Relaxed point defects in SmOF (R-3m)

Each is one defect in a periodic cell, named by the atoms that it adds and removes. Nearby atoms may have rearranged, and its site needn't be the most stable one. Unless it was free, the lattice is the bulk crystal's, which may come from another functional.

W in place of one Sm atom (F22O22Sm21W, charge +3), loosely relaxed in r2SCAN:
66
Lattice="7.7964 -6.7519 0 -7.7964 -2.2506 6.4669 -1.9491 -7.8772 -6.4669" pbc="T T T"
F -0.051 -9 -5.731
Sm 3.833 -13.467 -4.836
Sm -1.944 -10.172 -4.785
Sm 1.917 -10.139 -4.642
O 2.045 -14.558 -4.018
O 3.892 -11.372 -4.036
O -0.074 -11.209 -3.983
O -1.974 -7.848 -4.012
O 1.853 -7.835 -4.032
O 2.022 -10.139 -2.363
O 5.853 -10.043 -2.429
O -0.007 -13.546 -2.342
O -1.942 -9.683 -2.196
O -3.524 -6.967 -2.157
O -0.372 -6.984 -2.189
W -1.952 -7.875 -2.098
Sm 5.854 -7.826 -1.833
Sm -4.005 -11.288 -1.689
Sm 0.125 -11.298 -1.696
Sm 3.975 -11.179 -1.728
Sm -5.88 -7.955 -1.73
Sm 2.004 -7.936 -1.699
Sm -0.024 -4.428 -1.741
F 2.072 -12.432 -0.827
F -1.959 -12.216 -0.819
F 1.811 -5.689 -0.827
F -5.875 -12.36 -0.689
F -7.772 -9.017 -0.69
F 3.918 -9.01 -0.71
F -0.011 -2.275 -0.702
F -4.141 -9.168 -0.605
F 0.266 -9.177 -0.6
F -1.916 -5.32 -0.619
F -1.936 -7.868 -0.106
F -1.947 -14.611 0.658
F 0.032 -11.431 0.738
F 5.891 -7.861 0.701
F -5.913 -7.837 0.726
F 3.813 -4.502 0.703
F -3.938 -11.363 0.814
F 2.063 -7.798 0.77
F -3.921 -4.455 0.775
F 0.083 -4.451 0.754
Sm -7.769 -8.972 1.661
Sm 0.043 -9.013 1.746
Sm -1.948 -12.384 1.765
Sm -3.956 -9.039 1.773
Sm 3.917 -8.983 1.796
Sm -5.826 -5.639 1.794
Sm -1.954 -5.565 1.779
Sm 1.936 -5.623 1.821
O -1.944 -10.053 2.259
O 1.936 -10.12 2.34
O -3.842 -6.801 2.3
O -0.058 -6.763 2.298
O -7.807 -6.868 2.454
O -1.86 -3.331 2.454
O -3.911 -9.027 4.114
O 0.001 -8.976 4.115
O -5.849 -5.62 4.085
O -1.998 -5.621 4.123
O -3.946 -2.272 4.077
Sm -3.931 -6.77 4.658
Sm -0.04 -6.732 4.652
Sm -5.87 -3.38 4.667
F -1.99 -7.851 5.77

W in place of one Sm atom (F22O22Sm21W, charge +1, atomic moments summing to 1.9 μB), loosely relaxed in r2SCAN:
66
Lattice="7.7964 -6.7519 0 -7.7964 -2.2506 6.4669 -1.9491 -7.8772 -6.4669" pbc="T T T"
F -0.013 -9.02 -5.754
Sm 3.898 -13.509 -4.732
Sm -1.945 -10.122 -4.715
Sm 1.94 -10.136 -4.673
O 3.894 -11.335 -4.064
O -1.96 -7.867 -4.102
O 1.905 -7.842 -4.074
O 2.011 -14.58 -4.045
O -0.042 -11.224 -4.029
O 1.993 -10.137 -2.385
O 5.844 -10.073 -2.411
O -0.004 -13.522 -2.349
O -1.942 -9.827 -2.253
O -3.638 -6.901 -2.23
O -0.258 -6.919 -2.246
W -1.951 -7.879 -1.994
Sm 3.945 -11.238 -1.752
Sm 5.842 -7.847 -1.804
Sm -3.94 -11.249 -1.741
Sm 0.047 -11.242 -1.731
Sm -5.843 -7.919 -1.739
Sm 1.958 -7.911 -1.743
Sm -0.027 -4.484 -1.741
F 2.006 -12.392 -0.79
F -1.961 -12.288 -0.786
F 1.873 -5.659 -0.792
F -5.841 -12.354 -0.714
F -7.774 -9.014 -0.688
F 3.887 -9.026 -0.72
F -0.013 -2.275 -0.705
F 0.248 -9.152 -0.61
F -4.116 -9.147 -0.627
F -1.935 -5.351 -0.631
F -1.941 -7.866 0.21
F -1.938 -14.595 0.674
F 0.003 -11.384 0.735
F 5.846 -7.885 0.694
F -5.897 -7.828 0.728
F 3.834 -4.493 0.705
F -3.909 -11.337 0.781
F 2.034 -7.805 0.751
F -3.936 -4.476 0.763
F 0.071 -4.472 0.751
Sm -7.806 -9.003 1.742
Sm -3.918 -9.009 1.742
Sm 0.004 -8.995 1.73
Sm -1.947 -5.608 1.747
Sm -1.95 -12.384 1.773
Sm 3.898 -8.992 1.78
Sm -5.848 -5.636 1.791
Sm 1.947 -5.618 1.806
O -1.947 -10.073 2.299
O 1.917 -10.115 2.34
O -3.86 -6.78 2.325
O -0.036 -6.764 2.325
O -7.804 -6.827 2.435
O -1.898 -3.359 2.406
O -3.905 -9.012 4.11
O -0.01 -8.986 4.117
O -5.845 -5.623 4.094
O -1.969 -5.623 4.111
O -3.934 -2.264 4.071
Sm -3.906 -6.758 4.677
Sm -0.022 -6.74 4.674
Sm -5.869 -3.376 4.675
F -1.967 -7.862 5.792

W in place of one Sm atom (F22O22Sm21W, charge -1, atomic moments summing to 1.8 μB), loosely relaxed in r2SCAN:
66
Lattice="7.7964 -6.7519 0 -7.7964 -2.2506 6.4669 -1.9491 -7.8772 -6.4669" pbc="T T T"
F -0.001 -9.015 -5.802
Sm 3.835 -13.468 -4.665
Sm -1.898 -10.183 -4.734
Sm 1.938 -10.102 -4.658
O 0.032 -11.327 -4.116
O 3.909 -11.215 -4.138
O -2.007 -7.836 -4.106
O 0.019 -13.524 -2.351
O 5.87 -10.105 -2.388
W -1.24 -8.289 -2.395
O -4.116 -6.639 -2.443
O 2.021 -10.154 -2.325
O -1.962 -10.123 -2.302
O -0.013 -6.748 -2.298
Sm 0.069 -11.279 -1.792
Sm 3.949 -11.312 -1.765
Sm -5.799 -7.887 -1.779
Sm 2 -7.911 -1.807
Sm 5.844 -7.87 -1.775
Sm -0.032 -4.5 -1.753
Sm -3.921 -11.238 -1.75
F -5.844 -12.366 -0.696
F -1.924 -12.374 -0.733
F 1.916 -12.361 -0.652
F -7.792 -9.025 -0.692
F -0.091 -8.969 -0.691
F 3.927 -8.98 -0.704
F 1.953 -5.655 -0.725
F -0.003 -2.265 -0.698
F -4.093 -9.112 -0.63
F -1.932 -5.394 -0.598
F -1.938 -14.649 0.707
F -3.865 -11.294 0.711
F -0.009 -11.238 0.705
F 1.919 -7.923 0.663
F 5.89 -7.873 0.712
F -5.874 -7.838 0.721
F -3.938 -4.493 0.74
F 0.07 -4.495 0.727
F 3.893 -4.497 0.704
F -1.941 -7.845 0.876
Sm -7.726 -9.015 1.721
Sm -3.84 -8.97 1.719
Sm -1.946 -12.384 1.765
Sm -0.031 -8.983 1.772
Sm 3.911 -9.029 1.759
Sm 1.956 -5.671 1.77
Sm -5.866 -5.62 1.789
Sm -1.952 -5.645 1.76
O -5.776 -10.096 2.32
O 3.872 -6.808 2.31
O -1.941 -10.141 2.365
O 1.928 -10.123 2.355
O -7.794 -6.79 2.378
O -3.925 -6.724 2.377
O 0.017 -6.739 2.385
O -1.908 -3.368 2.363
O -3.882 -8.997 4.1
O -0.005 -8.994 4.115
O -5.863 -5.618 4.132
O -1.958 -5.626 4.124
O -3.912 -2.287 4.069
Sm -3.905 -6.751 4.694
Sm -0.002 -6.735 4.705
Sm -5.848 -3.373 4.668
F -1.959 -7.87 5.751

W in place of one Sm atom (F22O22Sm21W, charge -3), loosely relaxed in r2SCAN:
66
Lattice="7.7964 -6.7519 0 -7.7964 -2.2506 6.4669 -1.9491 -7.8772 -6.4669" pbc="T T T"
F 0.227 -9.179 -5.836
O -1.931 -7.878 -5.766
Sm 4.123 -13.643 -4.704
Sm 1.982 -10.164 -4.654
Sm -1.939 -9.889 -4.725
Sm -0.198 -6.875 -4.719
O 3.92 -11.33 -4.053
O 1.94 -7.878 -4.07
O 1.983 -14.599 -4.041
O -0.011 -11.233 -4.035
O 1.99 -10.164 -2.379
W -1.937 -7.881 -2.386
O 0.014 -13.49 -2.318
O 5.824 -10.081 -2.345
O -1.936 -9.847 -2.229
O -3.658 -6.901 -2.185
O -0.221 -6.907 -2.205
Sm 3.943 -11.304 -1.77
Sm -3.894 -11.201 -1.798
Sm 0.002 -11.2 -1.777
Sm -5.791 -7.898 -1.761
Sm 1.914 -7.914 -1.787
Sm 5.856 -7.835 -1.719
Sm -0.05 -4.548 -1.738
F -5.736 -12.375 -0.776
F 1.993 -12.378 -0.756
F -1.961 -12.22 -0.824
F -7.703 -8.969 -0.759
F 1.887 -5.675 -0.783
F -0.035 -2.342 -0.762
F 3.797 -9.073 -0.749
F -4.15 -9.178 -0.576
F 0.273 -9.162 -0.571
F -1.956 -5.351 -0.574
F -1.903 -14.334 0.611
F 5.604 -8.001 0.638
F -0.023 -11.366 0.743
F -5.858 -7.799 0.746
F 3.79 -4.46 0.68
F -3.873 -11.329 0.793
F 2.007 -7.807 0.763
F -3.961 -4.497 0.787
F 0.076 -4.52 0.756
F -1.969 -7.848 0.852
Sm -1.953 -12.376 1.846
Sm -3.917 -8.981 1.785
Sm -0.043 -8.97 1.759
Sm 3.863 -9.007 1.814
Sm -5.887 -5.649 1.832
Sm -1.92 -5.615 1.79
Sm 1.975 -5.59 1.833
O -1.958 -10.108 2.383
O 1.879 -10.134 2.377
O -3.914 -6.732 2.407
O 0.034 -6.738 2.388
O -1.939 -3.36 2.397
O -7.806 -6.788 2.458
O -3.907 -9.007 4.141
O -0.027 -8.979 4.08
O -1.918 -5.631 4.114
O -3.955 -2.273 4.089
O -5.862 -5.615 4.151
Sm 0.013 -6.766 4.738
Sm -3.898 -6.731 4.709
Sm -5.917 -3.353 4.743
F -2.017 -7.815 5.741

W in place of one Sm atom (F22O22Sm21W, charge -2, atomic moments summing to 2.7 μB), relaxed in r2SCAN:
66
Lattice="7.7964 -6.7519 0 -7.7964 -2.2506 6.4669 -1.9491 -7.8772 -6.4669" pbc="T T T"
F 0.015 -9.022 -5.815
Sm -1.904 -10.152 -4.692
Sm 3.873 -13.487 -4.646
Sm 1.92 -10.096 -4.641
O -1.983 -7.851 -4.156
O 0.041 -11.348 -4.137
O 3.917 -11.223 -4.132
O 0.014 -13.527 -2.357
O 5.858 -10.096 -2.383
W -1.129 -8.355 -2.374
O -4.102 -6.651 -2.427
O -2.014 -10.223 -2.334
O 2.04 -10.165 -2.323
O 0.04 -6.649 -2.336
Sm 3.944 -11.312 -1.766
Sm -3.928 -11.243 -1.762
Sm 0.04 -11.246 -1.808
Sm -5.806 -7.883 -1.772
Sm 1.954 -7.904 -1.823
Sm 5.833 -7.868 -1.77
Sm -0.032 -4.487 -1.757
F -5.856 -12.381 -0.695
F -1.926 -12.402 -0.711
F 1.905 -12.365 -0.656
F -7.8 -9.023 -0.693
F 3.919 -8.977 -0.702
F 1.977 -5.636 -0.704
F -0.008 -2.241 -0.695
F -4.095 -9.111 -0.633
F -0.036 -8.997 -0.638
F -1.935 -5.394 -0.598
F -1.942 -14.637 0.704
F -3.866 -11.296 0.702
F -0.017 -11.23 0.708
F 1.923 -7.911 0.674
F 5.862 -7.88 0.706
F -5.875 -7.831 0.725
F -3.957 -4.495 0.727
F 0.063 -4.496 0.73
F 3.918 -4.505 0.705
F -1.936 -7.846 0.864
Sm -3.848 -8.965 1.716
Sm -1.953 -12.377 1.764
Sm -7.756 -9.025 1.767
Sm -0.032 -8.982 1.784
Sm 3.897 -9.026 1.754
Sm 1.966 -5.667 1.767
Sm -5.875 -5.619 1.78
Sm -1.951 -5.64 1.753
O -5.751 -10.092 2.302
O 3.882 -6.808 2.322
O -1.955 -3.382 2.341
O -1.947 -10.133 2.366
O 1.92 -10.123 2.358
O -7.806 -6.744 2.36
O -3.924 -6.719 2.372
O 0.016 -6.738 2.382
O -3.881 -8.986 4.096
O -0.009 -8.994 4.12
O -5.856 -5.616 4.127
O -1.952 -5.634 4.12
O -3.927 -2.282 4.072
Sm -3.901 -6.751 4.699
Sm 0.005 -6.734 4.707
Sm -5.854 -3.374 4.68
F -1.95 -7.874 5.753

W in place of one Sm atom (F22O22Sm21W, atomic moments summing to 0.9 μB), loosely relaxed in r2SCAN:
66
Lattice="7.7964 -6.7519 0 -7.7964 -2.2506 6.4669 -1.9491 -7.8772 -6.4669" pbc="T T T"
F -0.017 -9.009 -5.792
Sm -1.919 -10.203 -4.788
Sm 3.837 -13.466 -4.667
Sm 1.946 -10.112 -4.664
O 0.002 -11.296 -4.093
O 3.908 -11.214 -4.141
O -1.967 -7.855 -4.065
O 1.977 -7.842 -4.128
O 5.878 -10.108 -2.391
O -4.1 -6.641 -2.45
O 0.028 -13.522 -2.347
O 2.01 -10.147 -2.327
O -1.924 -10.029 -2.309
W -1.279 -8.27 -2.322
O -0.07 -6.835 -2.315
Sm 0.096 -11.311 -1.772
Sm 3.955 -11.315 -1.767
Sm -5.785 -7.889 -1.79
Sm 2.04 -7.918 -1.786
Sm 5.848 -7.863 -1.785
Sm -0.034 -4.487 -1.761
Sm -3.947 -11.251 -1.744
F -1.928 -12.338 -0.754
F 1.916 -5.675 -0.751
F -5.847 -12.359 -0.698
F 1.932 -12.36 -0.655
F -7.787 -9.022 -0.703
F -0.095 -8.97 -0.671
F 3.936 -8.98 -0.703
F -0.006 -2.277 -0.708
F -4.077 -9.118 -0.635
F -1.921 -5.41 -0.609
F -1.936 -14.656 0.702
F -3.877 -11.291 0.718
F -0.004 -11.252 0.709
F 1.925 -7.92 0.667
F 5.914 -7.863 0.717
F -5.871 -7.838 0.705
F -3.922 -4.491 0.744
F 0.07 -4.493 0.713
F 3.874 -4.495 0.709
F -1.945 -7.848 0.886
Sm -7.718 -8.988 1.657
Sm -3.847 -8.973 1.725
Sm -1.948 -12.38 1.768
Sm -0.028 -8.982 1.787
Sm 3.913 -9.026 1.764
Sm -1.957 -5.65 1.765
Sm 1.954 -5.664 1.777
Sm -5.855 -5.62 1.795
O 3.876 -6.804 2.305
O -1.944 -10.143 2.362
O 1.935 -10.124 2.352
O -7.791 -6.82 2.387
O -3.928 -6.73 2.379
O 0.018 -6.732 2.384
O -1.879 -3.356 2.381
O -3.884 -9.004 4.103
O -0.004 -8.99 4.122
O -5.874 -5.618 4.133
O -1.969 -5.621 4.127
O -3.906 -2.291 4.069
Sm -3.913 -6.753 4.691
Sm -0.011 -6.731 4.693
Sm -5.847 -3.371 4.655
F -1.967 -7.864 5.749

W in place of one Sm atom (F22O22Sm21W, charge +2, atomic moments summing to 1 μB), loosely relaxed in r2SCAN:
66
Lattice="7.7964 -6.7519 0 -7.7964 -2.2506 6.4669 -1.9491 -7.8772 -6.4669" pbc="T T T"
F -0.029 -9.012 -5.747
Sm 3.868 -13.493 -4.796
Sm -1.945 -10.133 -4.731
Sm 1.931 -10.14 -4.668
O -1.967 -7.839 -4.066
O 1.879 -7.836 -4.057
O 2.029 -14.565 -4.035
O 3.895 -11.367 -4.044
O -0.051 -11.221 -4.018
O -0.012 -13.532 -2.352
O 2.008 -10.134 -2.383
O 5.846 -10.053 -2.421
O -1.945 -9.744 -2.276
O -3.593 -6.981 -2.169
O -0.3 -7.002 -2.192
W -1.951 -7.828 -2.054
Sm 5.853 -7.833 -1.824
Sm -3.957 -11.252 -1.73
Sm 0.069 -11.255 -1.726
Sm 3.953 -11.2 -1.742
Sm -5.874 -7.938 -1.735
Sm 1.99 -7.927 -1.721
Sm -0.022 -4.438 -1.736
F 2.036 -12.408 -0.82
F -1.962 -12.251 -0.81
F 1.836 -5.671 -0.816
F -5.849 -12.349 -0.711
F -7.775 -9.017 -0.686
F 3.903 -9.022 -0.721
F -1.926 -5.353 -0.657
F -0.008 -2.27 -0.715
F -4.158 -9.178 -0.598
F 0.275 -9.182 -0.595
F -1.939 -7.863 0.031
F -1.939 -14.59 0.655
F 0.015 -11.423 0.735
F 5.868 -7.873 0.69
F -5.915 -7.825 0.724
F 0.069 -4.457 0.748
F 3.826 -4.496 0.693
F -3.917 -11.361 0.805
F 2.055 -7.798 0.754
F -3.928 -4.469 0.757
Sm -7.789 -8.991 1.694
Sm 0.026 -9.007 1.735
Sm -1.951 -5.583 1.75
Sm -1.948 -12.386 1.769
Sm -3.939 -9.026 1.755
Sm 3.908 -8.987 1.783
Sm -5.838 -5.639 1.786
Sm 1.942 -5.617 1.807
O -1.943 -10.06 2.275
O 1.928 -10.12 2.333
O -3.85 -6.792 2.305
O -0.05 -6.764 2.299
O -1.888 -3.348 2.416
O -7.806 -6.859 2.457
O -3.904 -9.017 4.113
O -0.001 -8.976 4.112
O -5.844 -5.617 4.084
O -1.981 -5.619 4.104
O -3.941 -2.263 4.065
Sm -3.914 -6.757 4.661
Sm -0.033 -6.729 4.654
Sm -5.864 -3.375 4.664
F -1.974 -7.853 5.779

W in place of one Sm atom (F22O22Sm21W, charge +3), loosely relaxed in HSE06:
66
Lattice="7.7964 -6.7519 0 -7.7964 -2.2506 6.4669 -1.9491 -7.8772 -6.4669" pbc="T T T"
F -0.055 -8.998 -5.714
Sm 3.82 -13.46 -4.836
Sm -1.943 -10.184 -4.78
Sm 1.916 -10.137 -4.625
O 2.052 -14.555 -4.003
O 3.893 -11.381 -4.024
O -0.076 -11.208 -3.968
O -1.974 -7.844 -4.023
O 1.85 -7.829 -4.023
O 2.031 -10.14 -2.374
O 5.855 -10.027 -2.437
O -0.013 -13.554 -2.347
O -1.943 -9.677 -2.212
O -3.522 -6.968 -2.172
O -0.375 -6.985 -2.202
W -1.953 -7.873 -2.114
Sm 5.856 -7.813 -1.854
Sm -4.022 -11.296 -1.698
Sm 0.14 -11.305 -1.702
Sm 3.985 -11.167 -1.738
Sm -5.893 -7.97 -1.735
Sm 2.017 -7.943 -1.709
Sm -0.025 -4.412 -1.746
F 2.081 -12.437 -0.852
F -1.961 -12.207 -0.838
F 1.807 -5.692 -0.846
F -5.88 -12.364 -0.702
F -7.774 -9.019 -0.689
F 3.919 -9.01 -0.722
F -0.008 -2.27 -0.706
F -4.159 -9.182 -0.611
F 0.286 -9.186 -0.606
F -1.914 -5.299 -0.627
F -1.936 -7.87 -0.114
F -1.95 -14.611 0.667
F 5.892 -7.859 0.716
F -5.916 -7.831 0.742
F 3.807 -4.501 0.717
F -3.942 -11.372 0.835
F 0.037 -11.443 0.751
F 2.073 -7.793 0.79
F -3.922 -4.45 0.795
F 0.09 -4.449 0.775
Sm -7.758 -8.965 1.664
Sm -1.947 -12.38 1.78
Sm -3.956 -9.037 1.782
Sm 0.047 -9.014 1.752
Sm 3.915 -8.985 1.813
Sm -5.825 -5.638 1.813
Sm -1.955 -5.562 1.791
Sm 1.932 -5.628 1.845
O -1.941 -10.045 2.264
O -3.838 -6.802 2.307
O -0.065 -6.766 2.308
O 1.932 -10.12 2.352
O -7.81 -6.877 2.47
O -1.856 -3.331 2.464
O -3.906 -9.029 4.1
O 0.002 -8.975 4.099
O -5.845 -5.62 4.075
O -1.999 -5.623 4.112
O -3.957 -2.279 4.068
Sm -3.926 -6.774 4.636
Sm -0.047 -6.738 4.635
Sm -5.876 -3.381 4.649
F -1.993 -7.851 5.767

W in place of one Sm atom (F22O22Sm21W, charge +2, atomic moments summing to 1 μB), relaxed in HSE06:
66
Lattice="7.7964 -6.7519 0 -7.7964 -2.2506 6.4669 -1.9491 -7.8772 -6.4669" pbc="T T T"
F -0.033 -9.01 -5.73
Sm 3.863 -13.49 -4.792
Sm -1.944 -10.14 -4.719
Sm 1.928 -10.141 -4.649
O -1.968 -7.836 -4.068
O 2.038 -14.561 -4.022
O 3.897 -11.378 -4.03
O -0.052 -11.221 -4.006
O 1.873 -7.83 -4.049
O -0.017 -13.539 -2.359
O 2.015 -10.134 -2.395
O 5.848 -10.038 -2.429
O -1.943 -9.744 -2.296
O -3.59 -6.984 -2.185
O -0.306 -7.005 -2.209
W -1.953 -7.833 -2.066
Sm 3.961 -11.188 -1.752
Sm 5.856 -7.821 -1.846
Sm -3.971 -11.255 -1.741
Sm 0.079 -11.258 -1.735
Sm -5.883 -7.949 -1.743
Sm 1.996 -7.933 -1.734
Sm -0.023 -4.424 -1.742
F 2.045 -12.41 -0.845
F -1.965 -12.242 -0.827
F 1.831 -5.673 -0.835
F -5.854 -12.354 -0.724
F -7.774 -9.02 -0.689
F 3.903 -9.02 -0.734
F -1.925 -5.333 -0.663
F -0.005 -2.265 -0.722
F -4.174 -9.19 -0.603
F 0.292 -9.192 -0.598
F -1.941 -7.864 0.03
F -1.941 -14.589 0.66
F 5.869 -7.873 0.701
F -5.918 -7.818 0.739
F 3.824 -4.495 0.705
F -3.921 -11.37 0.829
F 0.019 -11.434 0.751
F 2.064 -7.793 0.772
F -3.928 -4.464 0.778
F 0.073 -4.455 0.769
Sm -7.785 -8.986 1.699
Sm 0.029 -9.004 1.741
Sm -1.947 -12.385 1.785
Sm -3.941 -9.026 1.766
Sm 3.906 -8.987 1.8
Sm -5.838 -5.64 1.805
Sm -1.95 -5.579 1.766
Sm 1.941 -5.618 1.828
O -1.941 -10.053 2.279
O 1.925 -10.118 2.344
O -3.846 -6.793 2.312
O -0.054 -6.766 2.307
O -1.885 -3.345 2.429
O -7.81 -6.868 2.472
O -3.902 -9.02 4.099
O 0.001 -8.976 4.095
O -5.841 -5.617 4.074
O -1.981 -5.621 4.095
O -3.951 -2.267 4.056
Sm -3.91 -6.762 4.638
Sm -0.037 -6.734 4.635
Sm -5.869 -3.377 4.647
F -1.975 -7.853 5.774

W in place of one Sm atom (F22O22Sm21W, charge +1, atomic moments summing to 2 μB), loosely relaxed in HSE06:
66
Lattice="7.7964 -6.7519 0 -7.7964 -2.2506 6.4669 -1.9491 -7.8772 -6.4669" pbc="T T T"
F -0.016 -9.017 -5.742
Sm 3.895 -13.508 -4.725
Sm -1.945 -10.124 -4.706
Sm 1.938 -10.14 -4.655
O -1.961 -7.866 -4.098
O 1.895 -7.843 -4.062
O 2.018 -14.578 -4.034
O 3.895 -11.343 -4.049
O -0.048 -11.22 -4.019
O -0.009 -13.524 -2.359
O 1.997 -10.139 -2.396
O 5.845 -10.064 -2.418
O -1.942 -9.827 -2.272
O -3.637 -6.902 -2.254
O -0.259 -6.919 -2.27
W -1.952 -7.88 -2.007
Sm -3.954 -11.25 -1.752
Sm 3.954 -11.23 -1.758
Sm 1.964 -7.919 -1.754
Sm 5.843 -7.841 -1.826
Sm -0.035 -4.476 -1.75
Sm 0.057 -11.244 -1.744
Sm -5.848 -7.924 -1.749
F 2.014 -12.395 -0.809
F -1.962 -12.281 -0.8
F 1.868 -5.661 -0.808
F -5.849 -12.359 -0.725
F -7.776 -9.015 -0.695
F 3.89 -9.023 -0.729
F -0.01 -2.269 -0.713
F -4.122 -9.151 -0.633
F 0.252 -9.153 -0.619
F -1.933 -5.35 -0.638
F -1.941 -7.869 0.224
F -1.941 -14.594 0.683
F 0.006 -11.392 0.747
F 5.845 -7.885 0.704
F -5.897 -7.825 0.742
F 3.83 -4.492 0.715
F -3.913 -11.342 0.8
F 2.04 -7.803 0.767
F -3.934 -4.472 0.782
F 0.073 -4.472 0.767
Sm -7.804 -9 1.749
Sm 0.015 -9.001 1.744
Sm -1.949 -12.38 1.792
Sm -3.928 -9.011 1.759
Sm 3.896 -8.995 1.8
Sm -5.844 -5.638 1.807
Sm -1.949 -5.595 1.765
Sm 1.946 -5.618 1.827
O -1.946 -10.065 2.302
O -3.852 -6.783 2.332
O -0.044 -6.768 2.329
O 1.918 -10.119 2.351
O -7.805 -6.833 2.446
O -1.89 -3.349 2.421
O -3.905 -9.013 4.099
O -0.009 -8.986 4.102
O -5.846 -5.626 4.084
O -1.964 -5.623 4.102
O -3.939 -2.264 4.064
Sm -3.901 -6.759 4.655
Sm -0.023 -6.744 4.655
Sm -5.87 -3.375 4.654
F -1.966 -7.863 5.781

W in place of one Sm atom (F22O22Sm21W, atomic moments summing to 1 μB), loosely relaxed in HSE06:
66
Lattice="7.7964 -6.7519 0 -7.7964 -2.2506 6.4669 -1.9491 -7.8772 -6.4669" pbc="T T T"
F -0.016 -9.009 -5.778
Sm -1.911 -10.21 -4.785
Sm 3.827 -13.462 -4.652
Sm 1.946 -10.11 -4.647
O 0.004 -11.299 -4.086
O 3.908 -11.21 -4.13
O -1.966 -7.857 -4.065
O 1.98 -7.842 -4.12
O -4.135 -6.622 -2.462
O 0.027 -13.52 -2.357
O 5.878 -10.105 -2.399
O 2.008 -10.147 -2.341
O -1.915 -10.039 -2.332
W -1.251 -8.286 -2.335
O -0.057 -6.837 -2.336
Sm 0.104 -11.314 -1.787
Sm 3.952 -11.313 -1.78
Sm -3.952 -11.249 -1.757
Sm -5.79 -7.888 -1.802
Sm 2.049 -7.924 -1.804
Sm 5.848 -7.862 -1.801
Sm -0.04 -4.482 -1.772
F -1.927 -12.337 -0.77
F 1.917 -5.678 -0.77
F -5.847 -12.363 -0.713
F 1.924 -12.354 -0.66
F -7.786 -9.022 -0.706
F -0.088 -8.972 -0.671
F 3.934 -8.978 -0.715
F -0.004 -2.276 -0.715
F -4.088 -9.12 -0.64
F -1.925 -5.399 -0.616
F -1.938 -14.658 0.713
F -3.878 -11.294 0.73
F -0.009 -11.257 0.727
F 1.927 -7.916 0.68
F 5.917 -7.865 0.73
F -5.873 -7.834 0.723
F 0.073 -4.495 0.727
F 3.873 -4.491 0.719
F -3.922 -4.484 0.767
F -1.948 -7.848 0.919
Sm -7.71 -8.99 1.661
Sm -3.849 -8.975 1.735
Sm -1.952 -12.379 1.785
Sm -0.029 -8.982 1.802
Sm 3.91 -9.022 1.779
Sm -1.956 -5.65 1.775
Sm 1.957 -5.665 1.795
Sm -5.857 -5.617 1.811
O 3.872 -6.805 2.317
O -1.946 -10.142 2.372
O 1.933 -10.122 2.366
O -7.79 -6.825 2.395
O -3.929 -6.73 2.387
O 0.02 -6.733 2.393
O -1.873 -3.355 2.39
O -3.882 -9.007 4.088
O -0.003 -8.99 4.111
O -5.874 -5.618 4.121
O -1.968 -5.62 4.112
O -3.909 -2.294 4.06
Sm -5.849 -3.371 4.645
Sm -3.908 -6.754 4.671
Sm -0.012 -6.732 4.678
F -1.967 -7.865 5.733

W in place of one Sm atom (F22O22Sm21W, charge -1, atomic moments summing to 1.9 μB), loosely relaxed in HSE06:
66
Lattice="7.7964 -6.7519 0 -7.7964 -2.2506 6.4669 -1.9491 -7.8772 -6.4669" pbc="T T T"
F -0.002 -9.015 -5.791
Sm -1.891 -10.19 -4.726
Sm 3.831 -13.464 -4.648
Sm 1.938 -10.104 -4.643
O 0.034 -11.331 -4.112
O 3.911 -11.21 -4.126
O -2.006 -7.838 -4.097
O -4.148 -6.619 -2.453
O 0.017 -13.524 -2.364
O 5.87 -10.104 -2.395
W -1.217 -8.301 -2.395
O 2.02 -10.154 -2.339
O -1.955 -10.134 -2.328
O 0.002 -6.747 -2.325
Sm 0.074 -11.281 -1.813
Sm 3.944 -11.308 -1.777
Sm -3.922 -11.234 -1.765
Sm -5.805 -7.884 -1.792
Sm 2.005 -7.915 -1.828
Sm 5.843 -7.87 -1.792
Sm -0.037 -4.5 -1.768
F -5.847 -12.371 -0.712
F -1.919 -12.374 -0.746
F 1.907 -12.357 -0.656
F -7.792 -9.025 -0.7
F -0.08 -8.973 -0.69
F 3.925 -8.978 -0.714
F 1.956 -5.657 -0.74
F -0.002 -2.263 -0.707
F -4.102 -9.112 -0.634
F -1.936 -5.385 -0.602
F -1.942 -14.652 0.715
F -3.863 -11.295 0.719
F -0.013 -11.239 0.722
F 1.92 -7.921 0.677
F 5.891 -7.874 0.724
F -5.876 -7.835 0.738
F 0.072 -4.498 0.74
F 3.897 -4.496 0.712
F -3.941 -4.486 0.761
F -1.943 -7.846 0.914
Sm -7.719 -9.017 1.728
Sm -3.843 -8.973 1.733
Sm -1.948 -12.384 1.781
Sm -0.031 -8.984 1.795
Sm 3.91 -9.025 1.776
Sm 1.958 -5.672 1.786
Sm -5.869 -5.62 1.805
Sm -1.953 -5.642 1.775
O -5.775 -10.099 2.325
O 3.869 -6.807 2.322
O -1.943 -10.141 2.374
O 1.927 -10.123 2.368
O -7.797 -6.792 2.385
O -3.926 -6.723 2.383
O 0.019 -6.739 2.392
O -1.905 -3.365 2.373
O -3.881 -8.999 4.086
O -0.004 -8.994 4.107
O -5.865 -5.619 4.119
O -1.956 -5.625 4.111
O -3.913 -2.289 4.061
Sm -3.903 -6.753 4.672
Sm -0.002 -6.733 4.687
Sm -5.849 -3.374 4.654
F -1.959 -7.871 5.733
